Relaxed surfaces of RbBe2BO3F2 (R32)

Miller indices refer to the conventional cell with roughly a = 4.4 Å, c = 19.8 Å. A slab's termination, or an adsorbate's site, needn't be the most stable one. Unless it was free, the lattice is the bulk crystal's, which may come from another functional.

A (0001) slab (4 B, 8 Be, 8 F, 12 O and 4 Rb atoms), relaxed in r2SCAN:
36
Lattice="4.4415 0 0 0 7.6929 0 0 0 29.0657" pbc="T T F"
Rb 0.041 0.008 8.391
F 2.264 6.468 9.114
F 4.364 2.49 9.175
Be 4.425 2.561 10.682
Be 2.23 6.389 10.657
O 2.913 0.081 11.229
O 0.853 1.263 11.248
O 0.678 3.927 11.249
O 3.068 5.12 11.213
B 4.437 5.11 11.206
O 0.679 6.306 11.162
B 2.225 1.274 11.273
O 2.914 2.451 11.331
Be 2.215 3.851 11.805
Be 0.006 7.666 11.802
F 2.21 3.912 13.334
F 0.014 7.624 13.322
Rb 4.44 2.572 14.448
Rb 2.219 6.403 14.618
F 2.235 1.351 15.743
F 4.43 5.063 15.731
Be 2.226 1.309 17.264
Be 4.436 5.124 17.261
O 0.693 6.524 17.734
B 0.005 0.009 17.793
O 3.074 0.02 17.817
O 0.692 1.201 17.836
O 2.899 5.048 17.817
O 2.9 2.669 17.904
O 0.847 3.855 17.853
B 2.216 3.866 17.86
Be 0.009 2.586 18.408
Be 2.205 6.414 18.384
F 2.143 6.486 19.891
F 0.043 2.507 19.952
Rb 2.261 1.274 20.674

A (0001) slab (2 B, 4 Be, 4 F, 6 O and 2 Rb atoms), relaxed in r2SCAN with the first 4 atoms held:
18
Lattice="4.4415 0 0 -2.2208 3.8465 0 0 0 27.8644" pbc="T T F"
Be 0 0 11.805
F 0 0 13.332
Rb 0 2.564 14.533
F 2.221 1.282 15.734
Rb 0 0 8.213
F 0 2.564 9.107
Be 0 2.564 10.686
O 2.913 0.099 11.177
O 0.85 1.274 11.177
B 2.221 1.282 11.207
O 2.899 2.474 11.177
Be 2.221 1.282 17.322
B 0 0 17.821
O 0.674 1.192 17.774
O -1.526 2.667 17.774
O 0.851 3.834 17.774
Be 0 2.564 18.402
F 0 2.564 19.866

A (10-14) slab (4 B, 8 Be, 8 F, 12 O and 4 Rb atoms), relaxed in r2SCAN:
36
Lattice="4.4415 0 0 0 8.3448 0 0 0 26.876" pbc="T T F"
O 0.628 6.61 8.383
F 2.37 1.681 8.648
Be 2.093 6.353 8.659
Rb 0.185 3.323 8.824
F 2.508 4.968 8.884
O 3.004 7.53 9.124
B 4.399 7.534 9.081
Be 2.193 0.537 9.613
O 0.609 0.154 9.843
O 2.846 0.961 11.081
Be 4.402 0.501 11.295
F 0.003 4.159 11.59
O 0.796 1.726 11.994
B 2.169 1.736 11.977
Rb 2.24 5.872 11.989
F 0.012 7.607 12.204
Be 4.399 2.997 12.583
O 2.854 2.528 12.868
O 0.633 3.453 14.008
Be 2.178 2.983 14.293
F 2.233 6.718 14.672
Rb 0.019 0.109 14.887
B 4.39 4.245 14.899
O 3.017 4.254 14.882
F 2.224 1.822 15.286
Be 2.181 5.48 15.581
O 0.625 5.02 15.795
O 2.83 5.827 17.033
Be 4.414 5.444 17.263
O 0.783 6.796 17.752
B 2.178 6.792 17.795
F 0.287 1.013 17.992
Rb 2.406 2.658 18.052
F 0.149 4.3 18.228
Be 4.313 7.972 18.217
O 2.849 7.716 18.493

A (10-17) slab (10 B, 20 Be, 20 F, 30 O and 10 Rb atoms), relaxed in r2SCAN with the first 32 atoms held:
90
Lattice="8.883 0 0 -2.2208 11.1304 0 0 0 27.2745" pbc="T T F"
Be 0 0.455 11.666
Be 4.442 0.455 11.666
O 2.906 0.045 12.065
O 7.348 0.045 12.065
F 2.221 7.948 12.289
F 6.662 7.948 12.289
Rb 0 6.203 12.5
Rb 4.442 6.203 12.5
F 2.221 4.459 12.71
F 6.662 4.459 12.71
O 0.685 1.231 12.935
O 5.127 1.231 12.935
Be 2.221 0.821 13.334
Be 6.662 0.821 13.334
B 0 2.189 13.637
O 3.071 2.189 13.637
B 4.442 2.189 13.637
O 7.512 2.189 13.637
Be 2.221 3.556 13.941
Be 6.662 3.556 13.941
O 0.685 3.146 14.339
O 5.127 3.146 14.339
F 0 11.049 14.564
F 4.442 11.049 14.564
Rb 2.221 9.305 14.775
Rb 6.662 9.305 14.775
F 0 7.561 14.985
F 4.442 7.561 14.985
O 2.906 4.333 15.21
O 7.348 4.333 15.21
Be 0 3.923 15.609
Be 4.442 3.923 15.609
F 4.552 9.267 8.145
Rb 6.701 10.726 8.082
F 0.016 9.323 8.185
O 2.841 5.915 8.798
O 7.276 5.909 8.84
Be -0.13 5.765 9.133
Be 4.296 5.777 9.18
B 2.18 6.997 9.242
O 0.783 7.018 9.253
O 5.223 7.017 9.287
B 6.613 6.993 9.27
Be -0.022 8.456 9.4
Be 4.389 8.456 9.389
F 0.283 4.476 9.707
O -1.603 8.102 9.774
O 2.846 8.083 9.783
F 4.686 4.541 9.875
Rb 2.399 3.008 10.293
Rb 6.79 3.019 10.291
F 0.049 1.31 10.387
F 4.517 1.373 10.462
O 0.648 9.224 10.707
O 5.097 9.259 10.672
Be 2.2 8.861 11.045
Be 6.636 8.859 11.055
O -1.386 10.22 11.382
B -0.011 10.204 11.379
O 3.055 10.209 11.412
B 4.42 10.212 11.375
O 0.835 5.298 15.862
B 2.199 5.298 15.898
O 5.276 5.289 15.894
B 6.651 5.303 15.897
Be -0.021 6.645 16.228
Be 4.416 6.651 16.22
O 2.878 6.252 16.601
O 7.31 6.282 16.569
F 0.074 3.005 16.814
F 4.493 3.066 16.885
Rb 2.347 1.368 16.984
Rb 6.853 1.352 16.997
F -1.94 10.922 17.365
O 0.632 7.419 17.488
O 5.054 7.417 17.499
F 2.486 11.109 17.705
Be 6.633 7.034 17.882
Be 2.18 7.083 17.871
O 3.002 8.539 17.944
O -1.433 8.456 18.05
B -0.038 8.496 18.037
B 4.394 8.537 17.993
Be 6.539 9.709 18.095
Be 2.08 9.776 18.169
O 5.071 9.605 18.44
O 0.611 9.588 18.47
F 6.652 6.144 19.081
F 2.365 6.311 19.137
Rb 4.448 4.764 19.193
